Relaxed surfaces of Zr5Sb3C (Pnma)

Miller indices refer to the conventional cell with roughly a = 11.3 Å, b = 8.8 Å, c = 7.7 Å. A slab's termination, or an adsorbate's site, needn't be the most stable one. Unless it was free, the lattice is the bulk crystal's, which may come from another functional.

A (001) slab (8 C, 24 Sb and 40 Zr atoms), relaxed in r2SCAN:
72
Lattice="8.9136 0 0 0 11.0963 0 0 0 31.5701" pbc="T T F"
Zr 6.685 0.421 7.993
Sb 2.228 5.72 8.206
Sb 0.051 1.826 8.76
Sb 4.406 1.826 8.76
C 6.685 9.66 8.952
Zr 6.685 7.479 9.504
Zr 4.562 4.833 9.665
Zr 8.808 4.833 9.665
Zr 2.228 8.136 9.734
C 6.685 4.895 9.811
Zr 5.031 10.221 10.356
Zr 8.339 10.221 10.356
Zr 6.685 2.628 10.541
Zr 2.228 2.518 10.621
Sb 2.228 10.817 10.946
Sb 4.567 7.463 11.34
Sb 8.804 7.463 11.34
Zr 2.228 5.577 11.599
Zr 6.685 5.428 12.131
Sb 6.685 0.274 12.448
Sb 0.145 3.609 12.516
Sb 4.312 3.609 12.516
Zr 2.228 8.737 12.942
Zr 0.513 0.66 13.281
Zr 3.944 0.66 13.281
Zr 6.685 8.471 13.262
C 2.228 6.697 13.39
Zr 6.685 2.865 14.261
Zr 0.42 6.273 14.284
Zr 4.037 6.273 14.284
C 2.228 1.172 14.372
Zr 2.228 3.205 14.644
Sb 6.685 5.645 15.096
Sb 0.191 9.166 15.107
Sb 4.265 9.166 15.107
Zr 6.685 11.05 15.446
Zr 2.228 0.046 16.124
Sb 4.648 1.93 16.463
Sb 8.722 1.93 16.463
Sb 2.228 5.452 16.474
Zr 6.685 7.891 16.926
C 6.685 9.924 17.198
Zr 4.876 4.823 17.286
Zr 8.494 4.823 17.286
Zr 2.228 8.231 17.309
C 6.685 4.399 18.18
Zr 2.228 2.625 18.308
Zr 4.97 10.436 18.289
Zr 8.401 10.436 18.289
Zr 6.685 2.359 18.629
Sb 4.602 7.487 19.054
Sb 8.769 7.487 19.054
Sb 2.228 10.823 19.122
Zr 2.228 5.669 19.439
Zr 6.685 5.519 19.971
Sb 0.11 3.634 20.23
Sb 4.347 3.634 20.23
Sb 6.685 0.279 20.624
Zr 6.685 8.578 20.949
Zr 2.228 8.468 21.029
Zr 0.575 0.875 21.214
Zr 3.882 0.875 21.214
Zr 6.685 2.961 21.836
C 2.228 6.201 21.759
Zr 0.105 6.263 21.905
Zr 4.351 6.263 21.905
Zr 2.228 3.617 22.066
C 2.228 1.436 22.618
Sb 4.508 9.27 22.811
Sb 8.863 9.27 22.811
Sb 6.685 5.377 23.364
Zr 2.228 10.675 23.577

A (301) slab (16 C, 48 Sb and 80 Zr atoms), relaxed in r2SCAN with the first 71 atoms held:
144
Lattice="8.9136 0 0 0 26.3159 0 0 0 29.7936" pbc="T T F"
Zr 0.469 20.558 11.779
Zr 3.988 20.558 11.779
Zr 6.685 11.845 12.032
Zr 6.685 18.292 11.953
Zr 2.228 5.212 12.12
Zr 6.685 4.534 12.232
Zr 2.228 12.491 12.177
Zr 6.685 23.571 12.175
Zr 2.228 24.217 12.32
Zr 2.228 17.77 12.399
Zr 4.926 15.503 12.573
Zr 8.444 15.503 12.573
C 2.228 19.841 12.652
Zr 6.685 8.515 13.058
Sb 0.233 10.645 13.476
Sb 4.224 10.645 13.476
Sb 2.228 15.041 13.498
Sb 6.685 1.936 13.61
Sb 4.689 6.332 13.632
Sb 8.681 6.332 13.632
Zr 2.228 8.209 13.645
C 6.685 24.779 13.839
Zr 0.469 2.94 13.853
Zr 3.988 2.94 13.853
C 2.228 4.071 13.867
Zr 4.926 25.909 13.853
Zr 8.444 25.909 13.853
Sb 2.228 0.598 14.096
Zr 6.685 20.64 14.06
Sb 0.233 22.518 14.074
Sb 4.224 22.518 14.074
Sb 6.685 13.808 14.208
Sb 4.689 18.204 14.229
Sb 8.681 18.204 14.229
Zr 2.228 20.335 14.648
C 6.685 9.008 15.053
Zr 0.469 13.346 15.132
Zr 3.988 13.346 15.132
Zr 6.685 11.08 15.307
Zr 6.685 4.632 15.385
Zr 2.228 5.279 15.53
Zr 6.685 16.358 15.529
Zr 2.228 24.315 15.474
Zr 6.685 23.637 15.586
Zr 2.228 17.005 15.674
Zr 2.228 10.557 15.753
Zr 4.926 8.291 15.927
Zr 8.444 8.291 15.927
C 2.228 12.629 16.006
Zr 6.685 1.302 16.412
Sb 0.233 3.433 16.83
Sb 4.224 3.433 16.83
Sb 2.228 7.829 16.852
Zr 2.228 0.997 16.999
Sb 6.685 21.039 16.964
Sb 4.689 25.435 16.986
Sb 8.681 25.435 16.986
C 6.685 17.566 17.192
Zr 4.926 18.697 17.207
Zr 8.444 18.697 17.207
Zr 0.469 22.044 17.206
Zr 3.988 22.044 17.206
C 2.228 23.174 17.221
Zr 6.685 13.428 17.414
Sb 0.233 15.306 17.428
Sb 4.224 15.306 17.428
Sb 2.228 19.702 17.449
Sb 6.685 6.596 17.562
Sb 4.689 10.992 17.583
Sb 8.681 10.992 17.583
Zr 2.228 13.122 18.002
Sb 6.685 1.762 7.326
C 6.685 23.535 8.199
Zr 0.528 1.841 8.481
Zr 3.929 1.841 8.481
Zr 6.685 25.523 8.684
C 2.228 0.706 8.892
Zr 6.685 4.056 9.049
Zr 2.228 12.854 9.022
Zr 2.228 4.631 9.127
Zr 6.685 18.853 9.055
Zr 2.228 24.931 9.233
Zr 5.057 22.867 9.359
Zr 8.313 22.867 9.359
Zr 6.685 15.864 9.726
Sb 2.228 22.072 9.932
Sb 6.685 9.262 10.111
Sb 0.248 17.807 10.09
Sb 4.209 17.807 10.09
C 6.685 5.678 10.312
C 2.228 11.281 10.271
Sb 4.725 13.511 10.279
Sb 8.645 13.511 10.279
Sb 2.228 7.762 10.353
Zr 2.228 15.427 10.534
Zr 4.971 6.82 10.682
Zr 8.399 6.82 10.682
Zr 0.494 10.129 10.692
Zr 3.962 10.129 10.692
Zr 6.685 1.522 10.789
Sb 6.685 21.01 10.847
Sb 4.663 25.452 10.837
Sb 8.708 25.452 10.837
Sb 0.217 3.419 10.85
Sb 4.239 3.419 10.85
Zr 2.228 1.209 11.157
C 6.685 16.186 11.678
C 6.685 1.739 18.5
Zr 0.449 6.108 18.465
Zr 4.008 6.108 18.465
Zr 6.685 23.698 18.627
Zr 6.685 3.865 18.655
Zr 2.228 17.091 18.832
Zr 6.685 9.125 18.939
Zr 6.685 16.448 18.984
Zr 2.228 24.201 19.005
Zr 2.228 3.316 19.072
Zr 2.228 9.742 19.095
Zr 4.814 1.162 19.214
Zr 8.557 1.162 19.214
C 2.228 5.424 19.356
Zr 6.685 20.512 19.743
Zr 2.228 20.55 20.065
Sb 2.228 0.538 20.237
Sb 0.026 22.524 20.166
Sb 4.43 22.524 20.166
Zr 0.568 14.838 20.333
Zr 3.889 14.838 20.333
Sb 4.675 18.34 20.33
Sb 8.695 18.34 20.33
Zr 4.955 11.511 20.363
Zr 8.416 11.511 20.363
Zr 6.685 6.218 20.547
Sb 6.685 13.851 20.517
Sb 0.262 8.099 20.786
Sb 4.195 8.099 20.786
C 6.685 10.364 20.835
Sb 4.647 3.89 20.885
Sb 8.723 3.89 20.885
Sb 2.228 12.362 20.941
C 2.228 15.99 20.967
Zr 2.228 5.781 21.272
Zr 2.228 17.822 21.742
Zr 6.685 8.776 22.069

A (401) slab (16 C, 48 Sb and 80 Zr atoms), relaxed in r2SCAN with the first 68 atoms held:
144
Lattice="8.9136 0 0 0 33.6956 0 0 0 26.9953" pbc="T T F"
Zr 6.685 5.124 11.429
C 6.685 9.512 11.534
Zr 2.228 5.753 11.637
Sb 4.689 18.744 11.629
Sb 8.681 18.744 11.629
Zr 6.685 21.185 11.703
Sb 0.233 23.052 11.904
Sb 4.224 23.052 11.904
C 6.685 25.325 11.895
Zr 6.685 11.548 11.992
Zr 0.469 13.82 12.044
Zr 3.988 13.82 12.044
Zr 4.926 26.448 12.022
Zr 8.444 26.448 12.022
Sb 6.685 28.803 12.013
Zr 6.685 1.709 12.118
Zr 4.926 8.711 12.332
Zr 8.444 8.711 12.332
Zr 2.228 20.822 12.258
Zr 2.228 10.983 12.384
Sb 2.228 27.424 12.363
Zr 0.469 29.779 12.354
Zr 3.988 29.779 12.354
C 2.228 30.902 12.481
Sb 4.689 33.175 12.472
Sb 8.681 33.175 12.472
Zr 2.228 1.346 12.673
Sb 0.233 3.787 12.747
Sb 4.224 3.787 12.747
Zr 6.685 16.778 12.739
C 2.228 13.019 12.842
Zr 2.228 17.407 12.947
Sb 2.228 8.159 13.206
Zr 6.685 24.015 13.52
Zr 2.228 24.701 13.476
Sb 6.685 6.862 13.789
Zr 6.685 31.31 14.048
C 6.685 2.001 14.153
Sb 4.689 11.234 14.249
Sb 8.681 11.234 14.249
Zr 6.685 13.674 14.323
Zr 2.228 31.938 14.257
Sb 0.233 15.541 14.523
Sb 4.224 15.541 14.523
C 6.685 17.814 14.514
Zr 6.685 4.037 14.611
Zr 4.926 18.938 14.641
Zr 8.444 18.938 14.641
Sb 6.685 21.293 14.632
Zr 0.469 6.31 14.664
Zr 3.988 6.31 14.664
Zr 6.685 27.894 14.738
Zr 2.228 13.312 14.877
Zr 4.926 1.201 14.951
Zr 8.444 1.201 14.951
Zr 2.228 3.473 15.003
Sb 2.228 19.913 14.982
Zr 0.469 22.268 14.974
Zr 3.988 22.268 14.974
C 2.228 23.392 15.101
Sb 4.689 25.665 15.092
Sb 8.681 25.665 15.092
Zr 2.228 27.532 15.292
Zr 6.685 9.268 15.358
Sb 0.233 29.972 15.366
Sb 4.224 29.972 15.366
C 2.228 5.509 15.461
Zr 2.228 9.896 15.567
Zr 6.685 31.089 7.913
Sb 6.685 21.836 8.438
Zr 2.228 6.416 8.541
C 6.685 17.054 8.721
C 6.685 32.823 8.893
Sb 4.509 26.245 9.031
Sb 8.862 26.245 9.031
Zr 6.685 12.393 9.158
Sb 6.685 2.741 9.269
Zr 6.685 28.239 9.327
Sb 0.212 30.435 9.289
Sb 4.245 30.435 9.289
Sb 2.228 1.222 9.529
Zr 6.685 19.007 9.487
Zr 5.023 0.226 9.615
Zr 8.347 0.226 9.615
C 2.228 4.725 9.623
Zr 6.685 9.357 9.553
C 2.228 20.533 9.718
Zr 0.263 21.203 9.717
Zr 4.194 21.203 9.717
Zr 2.228 28.217 9.655
Zr 5.049 16.375 9.829
Zr 8.322 16.375 9.829
Zr 0.501 3.526 9.937
Zr 3.956 3.526 9.937
Sb 4.731 6.959 9.853
Sb 8.64 6.959 9.853
Zr 2.228 18.429 9.964
Sb 0.247 11.254 10.102
Sb 4.21 11.254 10.102
Zr 6.685 24.378 10.063
Zr 2.228 8.821 10.286
Sb 2.228 15.487 10.356
Zr 2.228 25.01 10.44
Zr 2.228 32.186 10.803
Zr 6.685 31.546 10.902
Sb 6.685 14.376 11.15
Sb 2.228 0.644 15.845
Zr 2.228 17.17 16.093
Zr 6.685 16.53 16.192
Zr 6.685 23.706 16.556
Sb 6.685 33.23 16.639
Zr 6.685 6.2 16.709
Sb 4.704 3.767 16.893
Sb 8.667 3.767 16.893
Zr 2.228 24.338 16.932
Zr 6.685 30.287 17.032
Sb 0.274 8.062 17.142
Sb 4.183 8.062 17.142
Zr 4.958 11.495 17.058
Zr 8.412 11.495 17.058
Zr 0.592 32.342 17.166
Zr 3.865 32.342 17.166
Zr 6.685 20.499 17.341
Zr 4.72 27.514 17.278
Zr 8.651 27.514 17.278
C 6.685 28.183 17.278
Zr 2.228 5.663 17.443
C 6.685 10.296 17.372
Zr 0.567 14.795 17.38
Zr 3.89 14.795 17.38
Sb 6.685 13.799 17.467
Zr 2.228 29.709 17.508
Sb 2.228 12.28 17.726
Sb 4.668 18.281 17.706
Sb 8.702 18.281 17.706
Zr 2.228 20.477 17.668
Zr 2.228 2.628 17.838
Sb 0.052 22.472 17.964
Sb 4.405 22.472 17.964
C 2.228 15.893 18.103
C 2.228 31.663 18.274
Zr 6.685 8.605 18.454
Sb 2.228 26.88 18.557
Zr 2.228 17.627 19.082
